Relaxed structures: Fm-3m SrCl2(111) on P-3m1 Ba5Nb4O15(0001)

4 cells of SrCl2(111) on 3 of Ba5Nb4O15(0001), with [1-10] along [1-100]; the film is strained by +1.8% and +1.8% in the plane and −2.0% along its normal. The learned potential PET-MAD placed the film on the substrate, for up to three pairs of terminations. DFT then relaxed up to 6 Å on each side of the interface, with the rest of the substrate held and the rest of the film rigid, and the same atoms of each slab alone.

The interface (30 Ba, 40 Cl, 24 Nb, 90 O and 20 Sr atoms), relaxed in r2SCAN+rVV10:
204
Lattice="0 10.0268 0 -8.6835 -5.0134 0 0 0 56" pbc="T T F"
Ba -8.682 -1.667 6.93
Ba -2.893 -1.667 6.93
Ba -5.788 3.347 6.93
O -7.272 -4.188 7.185
O -5.784 -1.636 7.189
O -7.212 0.81 7.188
O -4.378 0.825 7.185
O -1.423 0.81 7.188
O -8.678 3.378 7.189
O -2.889 3.378 7.189
O -4.318 5.823 7.188
O -1.483 5.839 7.185
Nb -5.789 0.001 8.003
Nb -0.001 0.001 8.003
Nb -2.895 5.015 8.003
Ba -5.79 -3.342 9.245
Ba -2.895 1.672 9.245
Ba -0.001 6.685 9.245
O -7.273 -0.859 9.499
O -4.302 -0.856 9.497
O -5.79 1.716 9.498
O -0.002 1.716 9.498
O -7.197 4.158 9.497
O -4.378 4.155 9.499
O -1.408 4.158 9.497
O -2.896 6.729 9.498
O -1.484 9.168 9.499
Nb -2.894 -1.67 10.543
Nb -5.789 3.344 10.543
Nb 0 3.344 10.543
O -7.236 -2.507 11.775
O -4.342 -2.507 11.775
Ba -5.789 0 11.775
O -2.894 0 11.775
Ba 0 0 11.775
O -7.236 2.507 11.775
O -4.342 2.507 11.775
O -1.447 2.507 11.775
O -5.789 5.013 11.775
Ba -2.894 5.013 11.775
O 0 5.013 11.775
O -1.447 7.52 11.775
Nb -5.789 -3.342 13.013
Nb -2.894 1.671 13.013
Nb 0 6.685 13.013
O -7.215 -4.165 14.037
O -5.789 -1.696 14.037
O -7.258 0.848 14.037
O -4.32 0.848 14.037
O -1.469 0.848 14.037
O -2.894 3.317 14.037
O -4.363 5.861 14.037
O -1.426 5.861 14.037
O 0 8.331 14.037
Ba -2.894 -1.671 14.232
Ba -5.789 3.342 14.232
Ba 0 3.342 14.232
Nb -5.789 0 15.508
Nb 0 0 15.508
Nb -2.894 5.013 15.508
O -7.215 -0.823 16.336
O -4.363 -0.823 16.336
O -1.426 -0.823 16.336
O -5.789 1.647 16.336
O 0 1.647 16.336
O -7.258 4.19 16.336
O -4.321 4.19 16.336
O -1.468 4.19 16.336
O -2.894 6.66 16.336
Ba -5.789 -3.342 16.814
Ba -2.894 1.671 16.814
Ba 0 6.685 16.814
Ba -2.894 -1.671 18.489
Ba -5.789 3.342 18.489
Ba 0 3.342 18.489
O -7.258 -4.19 18.967
O -5.789 -1.647 18.967
O -7.215 0.823 18.967
O -4.363 0.823 18.967
O -1.426 0.823 18.967
O -2.894 3.367 18.967
O -4.321 5.837 18.967
O -1.468 5.837 18.967
O 0 8.38 18.967
Nb -5.789 0 19.795
Nb 0 0 19.795
Nb -2.894 5.013 19.795
Ba -5.789 -3.342 21.072
Ba -2.894 1.671 21.072
Ba 0 6.685 21.072
O -7.258 -0.848 21.266
O -4.32 -0.848 21.266
O -1.469 -0.848 21.266
O -5.789 1.696 21.266
O 0 1.696 21.266
O -7.215 4.165 21.266
O -4.363 4.165 21.266
O -1.426 4.165 21.266
O -2.894 6.709 21.266
Nb -2.894 -1.671 22.29
Nb -5.789 3.342 22.29
Nb 0 3.342 22.29
O -7.236 -2.507 23.528
O -4.342 -2.507 23.528
Ba -5.789 0 23.528
O -2.894 0 23.528
Ba 0 0 23.528
O -7.236 2.507 23.528
O -4.342 2.507 23.528
O -1.447 2.507 23.528
O -5.789 5.013 23.528
Ba -2.894 5.013 23.528
O 0 5.013 23.528
O -1.447 7.52 23.528
Nb -5.79 -3.341 24.753
Nb -8.682 1.671 24.753
Nb -2.895 1.67 24.752
O -5.834 -1.714 25.804
O -4.283 0.818 25.804
O -7.251 0.896 25.804
O -1.459 0.891 25.805
O -2.923 3.301 25.8
O -7.182 5.831 25.805
O -1.397 5.845 25.8
O -4.363 5.895 25.8
O -0.043 8.318 25.804
Ba -8.676 -1.663 26.05
Ba -2.906 -1.669 26.05
Ba -5.785 3.332 26.05
Nb -5.789 0 27.316
Nb 0 0 27.283
Nb -2.894 5.013 27.287
O -8.534 -3.388 28.117
O -4.464 -0.966 28.126
O -7.288 -0.665 28.127
O -1.482 -0.684 28.118
O -5.615 1.631 28.128
O -7.35 4.071 28.117
O -1.523 4.119 28.105
O -4.355 4.273 28.104
O -2.806 6.648 28.104
Ba -2.855 1.684 28.336
Ba -5.797 6.644 28.338
Ba -0.031 6.712 28.338
Cl -1.591 2.444 31.248
Cl -5.77 5.154 31.246
Cl -1.334 7.42 31.247
Cl -5.793 -0.011 31.35
Sr -0.003 10.019 32.17
Sr -4.26 -2.455 32.279
Sr -8.679 -0.113 32.277
Sr -4.442 2.541 32.277
Cl -7.275 -2.542 33.197
Cl -2.857 -0.025 33.197
Cl -7.247 2.542 33.195
Cl -2.899 5.004 33.21
Cl -4.353 -2.511 35.208
Cl -8.68 -0.006 35.207
Cl -4.348 2.489 35.207
Cl -0.004 10.018 35.188
Sr -7.24 -2.515 36.158
Sr -2.899 -0.009 36.158
Sr -7.24 2.498 36.158
Sr -2.899 5.005 36.158
Cl -5.794 -0.009 37.117
Cl -1.452 2.497 37.117
Cl -5.794 5.004 37.117
Cl -1.452 7.511 37.117
Cl -7.241 -2.516 39.136
Cl -2.899 -0.009 39.136
Cl -7.241 2.497 39.136
Cl -2.899 5.004 39.136
Sr -5.793 -0.009 40.095
Sr -1.451 2.498 40.095
Sr -5.793 5.005 40.095
Sr -1.451 7.511 40.095
Cl -4.346 2.497 41.054
Cl -0.005 5.004 41.054
Cl -4.346 7.511 41.054
Cl -0.005 10.018 41.054
Cl -5.794 -0.009 43.073
Cl -1.452 2.497 43.073
Cl -5.794 5.004 43.073
Cl -1.452 7.511 43.073
Sr -4.346 2.498 44.033
Sr -0.004 5.005 44.033
Sr -4.346 7.511 44.033
Sr -0.004 10.018 44.033
Cl -7.242 -2.516 44.984
Cl -2.9 -0.01 44.984
Cl -7.242 2.497 44.984
Cl -2.9 5.004 44.984
Cl -4.353 2.494 46.993
Cl -0.012 5.001 46.993
Cl -4.353 7.508 46.993
Cl -0.012 10.015 46.993
Sr -7.248 -2.521 47.94
Sr -2.906 -0.015 47.94
Sr -7.248 2.492 47.94
Sr -2.906 4.999 47.94
Cl -5.796 -0.008 48.986
Cl -1.454 2.498 48.986
Cl -5.796 5.005 48.986
Cl -1.454 7.512 48.986

The strained slab of Fm-3m SrCl2(111) alone (40 Cl and 20 Sr atoms), relaxed in r2SCAN+rVV10:
60
Lattice="0 10.0268 0 -8.6835 -5.0134 0 0 0 32" pbc="T T F"
Cl -5.793 -0.013 7.109
Cl -1.451 2.493 7.109
Cl -5.793 5 7.109
Cl -1.451 7.507 7.109
Sr -4.347 2.494 8.157
Sr -0.005 5.001 8.157
Sr -4.347 7.508 8.157
Sr -0.005 10.014 8.157
Cl -7.242 -2.519 9.102
Cl -2.9 -0.013 9.102
Cl -7.242 2.494 9.102
Cl -2.9 5.001 9.102
Cl -4.347 2.494 11.113
Cl -0.005 5.001 11.113
Cl -4.347 7.508 11.113
Cl -0.005 10.015 11.113
Sr -7.241 -2.519 12.064
Sr -2.899 -0.012 12.064
Sr -7.241 2.495 12.064
Sr -2.899 5.001 12.064
Cl -5.794 -0.013 13.023
Cl -1.452 2.494 13.023
Cl -5.794 5.001 13.023
Cl -1.452 7.507 13.023
Cl -7.241 -2.519 15.041
Cl -2.899 -0.013 15.041
Cl -7.241 2.494 15.041
Cl -2.899 5.001 15.041
Sr -5.793 -0.012 16.001
Sr -1.452 2.495 16.001
Sr -5.793 5.001 16.001
Sr -1.452 7.508 16.001
Cl -4.347 2.494 16.96
Cl -0.005 5.001 16.96
Cl -4.347 7.507 16.96
Cl -0.005 10.014 16.96
Cl -5.794 -0.013 18.979
Cl -1.452 2.494 18.979
Cl -5.794 5.001 18.979
Cl -1.452 7.508 18.979
Sr -4.346 2.495 19.939
Sr -0.004 5.001 19.939
Sr -4.346 7.508 19.939
Sr -0.004 10.015 19.939
Cl -7.242 -2.52 20.89
Cl -2.9 -0.013 20.89
Cl -7.242 2.494 20.89
Cl -2.9 5 20.89
Cl -4.354 2.491 22.899
Cl -0.012 4.998 22.899
Cl -4.354 7.504 22.899
Cl -0.012 10.011 22.899
Sr -7.248 -2.525 23.845
Sr -2.907 -0.018 23.845
Sr -7.248 2.489 23.845
Sr -2.907 4.995 23.845
Cl -5.796 -0.012 24.892
Cl -1.455 2.495 24.892
Cl -5.796 5.002 24.892
Cl -1.455 7.508 24.892
